Relaxed structures from a DFT study of O at the Σ5 (210)[001] symmetric tilt grain boundary in bcc Mo

They can include metastable forms and reference structures, such as a clean host or a free molecule. Learned potentials proposed many of the starting structures, and made any amorphous part.

A slab (146 Mo and 1 O atoms), relaxed in r2SCAN with the first 21 atoms held:
147
Lattice="12.6031 0 0 0 7.0453 0 0 0 38.36" pbc="T T F"
Mo 2.376 6.385 17.696
Mo 5.518 6.445 17.735
Mo 8.611 6.407 17.716
Mo 11.773 6.369 17.674
Mo 0.765 4.234 18.107
Mo 3.894 4.19 18.112
Mo 7.087 4.167 18.13
Mo 10.257 4.192 18.113
Mo 11.947 1.785 18.876
Mo 1.913 1.766 19.008
Mo 9.458 1.677 19.153
Mo 4.397 1.759 19.28
Mo 6.964 1.787 19.431
Mo 2.398 4.194 20.187
Mo 5.528 4.236 20.19
Mo 8.638 4.195 20.188
Mo 11.805 4.174 20.171
Mo 0.776 6.447 20.563
Mo 3.915 6.391 20.597
Mo 7.118 6.372 20.633
Mo 10.282 6.41 20.575
Mo 5.481 4.862 6.5
Mo 8.651 4.86 6.497
Mo 0.768 2.692 7.139
Mo 3.972 2.864 7.113
Mo 7.067 2.869 7.06
Mo 10.162 2.867 7.109
Mo 2.328 0.791 7.702
Mo 5.486 0.786 7.721
Mo 8.65 0.785 7.716
Mo 11.809 0.792 7.699
Mo 7.067 5.637 8.32
Mo 3.933 5.656 8.335
Mo 10.202 5.658 8.33
Mo 0.767 5.749 8.42
Mo 2.341 3.552 9.048
Mo 11.796 3.553 9.044
Mo 5.493 3.529 9.12
Mo 8.641 3.529 9.116
Mo 0.767 1.427 9.794
Mo 3.904 1.415 9.778
Mo 7.067 1.397 9.782
Mo 10.232 1.416 9.771
Mo 2.331 6.349 10.459
Mo 5.479 6.349 10.503
Mo 8.655 6.349 10.497
Mo 11.806 6.349 10.455
Mo 0.767 4.239 11.176
Mo 3.911 4.247 11.189
Mo 7.066 4.25 11.216
Mo 10.224 4.248 11.18
Mo 2.346 2.128 11.891
Mo 5.497 2.128 11.915
Mo 8.636 2.127 11.91
Mo 11.791 2.127 11.886
Mo 0.77 0.017 12.575
Mo 3.926 0.021 12.603
Mo 7.065 0.026 12.628
Mo 10.208 0.02 12.59
Mo 2.346 4.963 13.306
Mo 5.496 4.953 13.329
Mo 8.637 4.954 13.322
Mo 11.792 4.963 13.296
Mo 7.066 2.85 14.027
Mo 0.768 2.856 13.96
Mo 3.92 2.854 13.999
Mo 10.214 2.856 13.978
Mo 2.351 0.713 14.714
Mo 5.495 0.71 14.736
Mo 8.633 0.707 14.724
Mo 11.792 0.712 14.699
Mo 0.769 5.675 15.411
Mo 3.923 5.681 15.441
Mo 10.214 5.675 15.427
Mo 7.065 5.685 15.47
Mo 5.485 3.544 16.112
Mo 8.659 3.546 16.103
Mo 2.324 3.555 16.086
Mo 11.807 3.551 16.072
Mo 0.763 1.406 16.666
Mo 10.239 1.411 16.701
Mo 3.874 1.42 16.77
Mo 7.081 1.431 16.865
Mo 11.808 1.435 21.446
Mo 2.417 1.422 21.525
Mo 5.528 1.408 21.633
Mo 8.656 1.413 21.605
Mo 0.802 3.544 22.183
Mo 7.088 3.55 22.223
Mo 3.967 3.556 22.213
Mo 10.234 3.551 22.197
Mo 11.83 5.686 22.838
Mo 2.367 5.681 22.862
Mo 5.523 5.676 22.887
Mo 8.679 5.677 22.875
Mo 0.795 0.712 23.568
Mo 3.937 0.711 23.581
Mo 7.102 0.714 23.601
Mo 10.264 0.709 23.568
Mo 11.831 2.849 24.281
Mo 2.366 2.851 24.3
Mo 5.522 2.859 24.34
Mo 8.68 2.855 24.326
Mo 0.795 4.951 24.97
Mo 3.94 4.963 24.99
Mo 7.101 4.964 24.988
Mo 10.259 4.958 24.98
Mo 2.365 0.028 25.7
Mo 5.52 0.021 25.722
Mo 8.684 0.02 25.714
Mo 11.831 0.029 25.685
Mo 0.797 2.136 26.408
Mo 3.939 2.126 26.393
Mo 7.101 2.131 26.413
Mo 10.26 2.125 26.386
Mo 5.526 4.244 27.126
Mo 8.676 4.243 27.119
Mo 2.376 4.253 27.096
Mo 11.821 4.252 27.088
Mo 7.101 6.341 27.819
Mo 0.796 6.363 27.8
Mo 3.966 6.359 27.815
Mo 10.234 6.357 27.807
Mo 5.536 1.415 28.54
Mo 8.666 1.414 28.535
Mo 2.377 1.419 28.556
Mo 11.822 1.418 28.551
Mo 3.971 3.533 29.172
Mo 10.228 3.532 29.166
Mo 0.799 3.566 29.22
Mo 7.1 3.569 29.254
Mo 2.424 5.642 29.934
Mo 11.777 5.641 29.929
Mo 5.535 5.664 29.97
Mo 8.665 5.663 29.966
Mo 3.946 0.839 30.592
Mo 7.101 0.763 30.558
Mo 10.254 0.839 30.587
Mo 0.798 0.607 30.722
Mo 5.463 2.864 31.212
Mo 8.738 2.863 31.21
Mo 2.363 2.874 31.314
Mo 11.836 2.872 31.312
Mo 3.89 4.82 31.829
Mo 10.311 4.82 31.824
Mo 0.795 5.256 31.794
O 0.797 2.052 32.269

A slab (145 Mo and 1 O atoms), relaxed in r2SCAN with the first 21 atoms held:
146
Lattice="12.6031 0 0 0 7.0453 0 0 0 38.36" pbc="T T F"
Mo 2.376 6.385 17.696
Mo 5.518 6.445 17.735
Mo 8.611 6.407 17.716
Mo 11.773 6.369 17.674
Mo 0.765 4.234 18.107
Mo 3.894 4.19 18.112
Mo 7.087 4.167 18.13
Mo 10.257 4.192 18.113
Mo 11.947 1.785 18.876
Mo 1.913 1.766 19.008
Mo 9.458 1.677 19.153
Mo 4.397 1.759 19.28
Mo 6.964 1.787 19.431
Mo 2.398 4.194 20.187
Mo 5.528 4.236 20.19
Mo 8.638 4.195 20.188
Mo 11.805 4.174 20.171
Mo 0.776 6.447 20.563
Mo 3.915 6.391 20.597
Mo 7.118 6.372 20.633
Mo 10.282 6.41 20.575
Mo 5.495 4.865 6.528
O 11.789 6.019 7.007
Mo 0.809 2.736 7.142
Mo 10.169 2.735 7.145
Mo 3.962 2.847 7.113
Mo 7.024 2.843 7.114
Mo 11.792 0.875 7.649
Mo 2.337 0.795 7.75
Mo 5.491 0.834 7.696
Mo 8.644 0.794 7.757
Mo 3.929 5.633 8.34
Mo 7.056 5.629 8.344
Mo 0.737 5.676 8.333
Mo 10.246 5.674 8.337
Mo 5.492 3.539 9.13
Mo 11.793 3.514 9.079
Mo 2.332 3.573 9.054
Mo 8.651 3.571 9.062
Mo 0.766 1.402 9.789
Mo 3.905 1.41 9.785
Mo 7.078 1.408 9.791
Mo 10.214 1.401 9.796
Mo 11.791 6.343 10.434
Mo 2.337 6.349 10.492
Mo 8.645 6.347 10.502
Mo 5.493 6.356 10.467
Mo 0.768 4.245 11.169
Mo 3.911 4.248 11.201
Mo 7.073 4.245 11.21
Mo 10.212 4.245 11.177
Mo 2.345 2.141 11.893
Mo 5.493 2.127 11.918
Mo 8.639 2.14 11.901
Mo 11.791 2.119 11.891
Mo 0.772 0.017 12.583
Mo 3.92 0.022 12.606
Mo 7.069 0.023 12.623
Mo 10.206 0.016 12.592
Mo 2.346 4.962 13.313
Mo 5.495 4.967 13.316
Mo 8.637 4.955 13.325
Mo 11.792 4.97 13.281
Mo 0.766 2.857 13.961
Mo 3.918 2.855 14.003
Mo 7.067 2.853 14.025
Mo 10.215 2.852 13.977
Mo 2.349 0.715 14.707
Mo 5.496 0.713 14.74
Mo 8.632 0.711 14.722
Mo 11.792 0.711 14.703
Mo 0.768 5.673 15.414
Mo 3.922 5.681 15.442
Mo 10.214 5.674 15.425
Mo 7.065 5.687 15.469
Mo 8.658 3.546 16.105
Mo 2.325 3.552 16.085
Mo 5.487 3.552 16.103
Mo 11.806 3.553 16.067
Mo 0.765 1.405 16.669
Mo 10.238 1.411 16.7
Mo 3.876 1.421 16.771
Mo 7.079 1.435 16.864
Mo 11.807 1.436 21.443
Mo 2.417 1.422 21.523
Mo 5.529 1.41 21.633
Mo 8.655 1.415 21.605
Mo 0.802 3.542 22.181
Mo 7.088 3.55 22.226
Mo 3.967 3.557 22.212
Mo 10.234 3.552 22.196
Mo 11.829 5.687 22.835
Mo 2.368 5.682 22.859
Mo 5.521 5.678 22.888
Mo 8.68 5.679 22.877
Mo 0.795 0.711 23.564
Mo 3.939 0.712 23.582
Mo 7.102 0.714 23.604
Mo 10.262 0.71 23.569
Mo 2.369 2.856 24.297
Mo 5.522 2.864 24.341
Mo 8.679 2.859 24.326
Mo 11.828 2.855 24.279
Mo 0.795 4.948 24.959
Mo 3.942 4.964 24.992
Mo 7.101 4.962 24.993
Mo 10.257 4.959 24.982
Mo 2.364 0.029 25.695
Mo 5.521 0.026 25.722
Mo 8.682 0.025 25.714
Mo 11.832 0.029 25.68
Mo 0.796 2.135 26.387
Mo 3.941 2.124 26.401
Mo 7.101 2.132 26.417
Mo 10.257 2.123 26.395
Mo 2.371 4.255 27.1
Mo 5.529 4.255 27.125
Mo 8.672 4.253 27.118
Mo 11.826 4.253 27.092
Mo 0.796 6.348 27.771
Mo 7.1 6.346 27.824
Mo 3.957 6.352 27.829
Mo 10.241 6.351 27.822
Mo 2.375 1.409 28.536
Mo 5.535 1.426 28.535
Mo 8.666 1.425 28.53
Mo 11.822 1.407 28.531
Mo 0.798 3.533 29.183
Mo 3.95 3.527 29.197
Mo 10.248 3.527 29.192
Mo 7.1 3.569 29.246
Mo 2.378 5.656 29.972
Mo 5.526 5.699 29.958
Mo 8.673 5.698 29.953
Mo 11.82 5.655 29.968
Mo 0.797 0.771 30.572
Mo 3.967 0.805 30.61
Mo 7.099 0.767 30.575
Mo 10.231 0.804 30.605
Mo 5.474 2.874 31.192
Mo 8.726 2.873 31.19
Mo 2.351 2.884 31.272
Mo 11.846 2.882 31.269
Mo 3.909 4.893 31.801
Mo 10.29 4.894 31.797
Mo 0.795 4.777 31.854

A slab (146 Mo and 1 O atoms), relaxed in r2SCAN with the first 21 atoms held:
147
Lattice="12.6031 0 0 0 7.0453 0 0 0 38.36" pbc="T T F"
Mo 2.376 6.385 17.696
Mo 5.518 6.445 17.735
Mo 8.611 6.407 17.716
Mo 11.773 6.369 17.674
Mo 0.765 4.234 18.107
Mo 3.894 4.19 18.112
Mo 7.087 4.167 18.13
Mo 10.257 4.192 18.113
Mo 11.947 1.785 18.876
Mo 1.913 1.766 19.008
Mo 9.458 1.677 19.153
Mo 4.397 1.759 19.28
Mo 6.964 1.787 19.431
Mo 2.398 4.194 20.187
Mo 5.528 4.236 20.19
Mo 8.638 4.195 20.188
Mo 11.805 4.174 20.171
Mo 0.776 6.447 20.563
Mo 3.915 6.391 20.597
Mo 7.118 6.372 20.633
Mo 10.282 6.41 20.575
O 7.066 4.187 5.356
Mo 5.526 4.87 6.445
Mo 8.606 4.872 6.441
Mo 7.067 2.818 7.032
Mo 0.768 2.688 7.138
Mo 3.98 2.914 7.119
Mo 10.154 2.917 7.115
Mo 5.463 0.748 7.713
Mo 8.673 0.746 7.708
Mo 2.316 0.789 7.704
Mo 11.822 0.79 7.7
Mo 7.067 5.635 8.334
Mo 3.889 5.687 8.365
Mo 10.248 5.689 8.36
Mo 0.767 5.751 8.418
Mo 2.346 3.556 9.044
Mo 11.791 3.557 9.04
Mo 5.493 3.534 9.095
Mo 8.643 3.533 9.091
Mo 0.768 1.426 9.797
Mo 3.91 1.424 9.771
Mo 7.067 1.391 9.773
Mo 10.226 1.425 9.765
Mo 2.339 6.347 10.461
Mo 5.478 6.349 10.512
Mo 8.656 6.35 10.506
Mo 11.798 6.347 10.457
Mo 0.767 4.244 11.179
Mo 3.913 4.247 11.2
Mo 7.067 4.248 11.208
Mo 10.223 4.247 11.19
Mo 2.348 2.129 11.89
Mo 5.5 2.132 11.908
Mo 8.634 2.131 11.903
Mo 11.79 2.128 11.885
Mo 0.77 0.022 12.581
Mo 3.927 0.024 12.602
Mo 7.065 0.025 12.628
Mo 10.208 0.023 12.589
Mo 2.348 4.966 13.303
Mo 5.498 4.953 13.328
Mo 8.636 4.954 13.321
Mo 11.791 4.966 13.293
Mo 7.067 2.849 14.026
Mo 0.768 2.859 13.963
Mo 3.921 2.853 14
Mo 10.214 2.855 13.979
Mo 2.351 0.713 14.713
Mo 5.495 0.711 14.734
Mo 8.633 0.708 14.723
Mo 11.791 0.713 14.699
Mo 0.769 5.677 15.416
Mo 3.923 5.682 15.441
Mo 10.214 5.676 15.427
Mo 7.065 5.685 15.47
Mo 5.486 3.545 16.109
Mo 8.659 3.548 16.1
Mo 2.324 3.555 16.082
Mo 11.807 3.551 16.068
Mo 0.764 1.408 16.667
Mo 10.238 1.411 16.702
Mo 3.875 1.421 16.772
Mo 7.082 1.433 16.867
Mo 11.807 1.435 21.444
Mo 2.417 1.422 21.523
Mo 5.528 1.409 21.633
Mo 8.655 1.414 21.606
Mo 0.802 3.542 22.18
Mo 7.088 3.549 22.226
Mo 3.967 3.556 22.212
Mo 10.234 3.551 22.196
Mo 11.828 5.686 22.836
Mo 2.368 5.682 22.859
Mo 5.521 5.676 22.887
Mo 8.68 5.678 22.877
Mo 0.794 0.711 23.563
Mo 3.939 0.712 23.582
Mo 7.102 0.714 23.604
Mo 10.262 0.709 23.569
Mo 2.369 2.855 24.297
Mo 5.522 2.863 24.341
Mo 8.679 2.859 24.326
Mo 11.828 2.854 24.279
Mo 0.794 4.947 24.959
Mo 3.941 4.963 24.992
Mo 7.101 4.962 24.993
Mo 10.257 4.958 24.981
Mo 2.363 0.028 25.695
Mo 5.521 0.026 25.722
Mo 8.682 0.024 25.714
Mo 11.831 0.028 25.681
Mo 0.796 2.134 26.387
Mo 3.941 2.123 26.401
Mo 7.101 2.131 26.417
Mo 10.256 2.122 26.395
Mo 2.37 4.254 27.1
Mo 5.529 4.254 27.125
Mo 8.671 4.253 27.118
Mo 11.825 4.252 27.092
Mo 0.795 6.347 27.771
Mo 7.1 6.345 27.824
Mo 10.241 6.35 27.822
Mo 3.957 6.351 27.829
Mo 2.375 1.408 28.536
Mo 5.535 1.425 28.535
Mo 8.665 1.424 28.53
Mo 11.822 1.407 28.531
Mo 0.797 3.532 29.183
Mo 3.95 3.526 29.197
Mo 10.248 3.526 29.192
Mo 7.099 3.569 29.246
Mo 2.378 5.655 29.972
Mo 5.526 5.699 29.957
Mo 8.672 5.697 29.953
Mo 11.819 5.654 29.968
Mo 0.797 0.77 30.572
Mo 3.967 0.804 30.61
Mo 7.099 0.767 30.575
Mo 10.23 0.803 30.605
Mo 5.473 2.873 31.192
Mo 8.725 2.872 31.19
Mo 2.35 2.884 31.272
Mo 11.846 2.881 31.269
Mo 3.909 4.892 31.801
Mo 10.289 4.893 31.797
Mo 0.794 4.776 31.854
